Relaxed point defects in ThAl2 (P6/mmm)

Each is one defect in a periodic cell, named by the atoms that it adds and removes. Nearby atoms may have rearranged, and its site needn't be the most stable one. Unless it was free, the lattice is the bulk crystal's, which may come from another functional.

One Th vacancy (Al32Th15), relaxed in r2SCAN:
47
Lattice="-6.6051 3.8134 -8.3777 2.2017 -11.4403 0 4.4034 -22.8806 16.7553" pbc="T T T"
Al -4.403 -5.079 -6.378
Al -4.404 -2.548 -6.259
Th -2.202 -3.813 -4.189
Th -4.385 0.032 -4.189
Al -2.197 -13.98 -2.118
Al -2.2 -8.899 -2.112
Al -2.206 -6.362 -2.135
Al -4.406 -5.091 -2.135
Al 0.005 -10.172 -1.962
Al -2.207 -1.274 -1.999
Th -2.288 -11.444 0
Th -0.04 -7.55 0
Th -2.247 -3.892 0
Al 2.201 -13.989 1.999
Al -0.005 -12.715 1.999
Al 0.005 -10.172 1.962
Al -0.004 -17.802 2.135
Al -2.205 -16.532 2.135
Al -2.197 -13.98 2.118
Al -2.2 -8.899 2.112
Al 0 -5.079 2.118
Th 2.202 -11.44 4.132
Th 0 -15.254 4.189
Th -2.183 -11.408 4.189
Th -0.019 -7.659 4.189
Al 2.205 -13.976 6.243
Al 0.004 -12.706 6.243
Al 0 -25.428 6.259
Al 2.2 -21.609 6.265
Al 2.197 -16.528 6.259
Al -0.005 -20.336 6.416
Al 0.005 -17.793 6.378
Al -2.201 -16.519 6.378
Th 0.04 -22.957 8.378
Th 2.288 -19.063 8.378
Th 0.045 -15.176 8.378
Th 2.202 -11.44 8.378
Al -0.005 -20.336 10.339
Al 2.207 -29.233 10.377
Al 4.406 -25.416 10.513
Al 2.206 -24.146 10.513
Al 2.2 -21.609 10.49
Al 2.197 -16.528 10.496
Th 4.403 -22.881 12.624
Th 2.183 -19.099 12.567
Al 4.404 -27.96 14.637
Al 4.403 -25.429 14.756

One Al vacancy (Al31Th16), relaxed in r2SCAN:
47
Lattice="-6.6051 3.8134 -8.3777 2.2017 -11.4403 0 4.4034 -22.8806 16.7553" pbc="T T T"
Al -4.406 -2.685 -6.283
Th -4.412 -0.002 -4.201
Al -2.2 -13.985 -2.094
Al 0.003 -10.169 -2.095
Al -2.202 -8.897 -2.099
Al -2.204 -6.354 -2.097
Al -4.408 -5.082 -2.107
Al -2.205 -1.269 -2.094
Th -2.204 -11.432 0.012
Th -4.4 -7.635 0.005
Th -0.017 -7.617 0.002
Th -2.193 -3.812 0.005
Th -0.003 -0.016 0
Al 0.009 -17.801 2.094
Al -2.203 -16.524 2.094
Al -2.196 -13.977 2.094
Al 2.201 -13.978 2.094
Al -0.004 -12.667 2.094
Al 0.123 -10.095 2.094
Al -2.177 -8.927 2.094
Al 0.037 -5.092 2.094
Th -2.198 -19.075 4.184
Th 2.185 -19.057 4.187
Th 0.009 -15.253 4.184
Th 2.199 -11.457 4.189
Th -2.204 -11.432 4.177
Al 0.002 -25.426 6.283
Al 2.205 -21.61 6.283
Al -0.001 -20.337 6.288
Al -0.002 -17.795 6.286
Al -2.206 -16.522 6.296
Al 2.2 -16.525 6.288
Al 2.203 -13.983 6.283
Al -0.003 -12.71 6.283
Th -0.008 -22.883 8.389
Th 2.198 -19.065 8.388
Th 0.013 -15.243 8.377
Al 2.082 -29.167 10.472
Al 4.399 -25.424 10.472
Al 2.161 -24.17 10.472
Al 2.2 -21.617 10.472
Al 0.001 -20.299 10.472
Al 2.168 -16.545 10.472
Th 2.214 -26.683 12.567
Th 2.198 -19.065 12.556
Al 4.402 -27.965 14.656
Al 4.405 -25.424 14.661
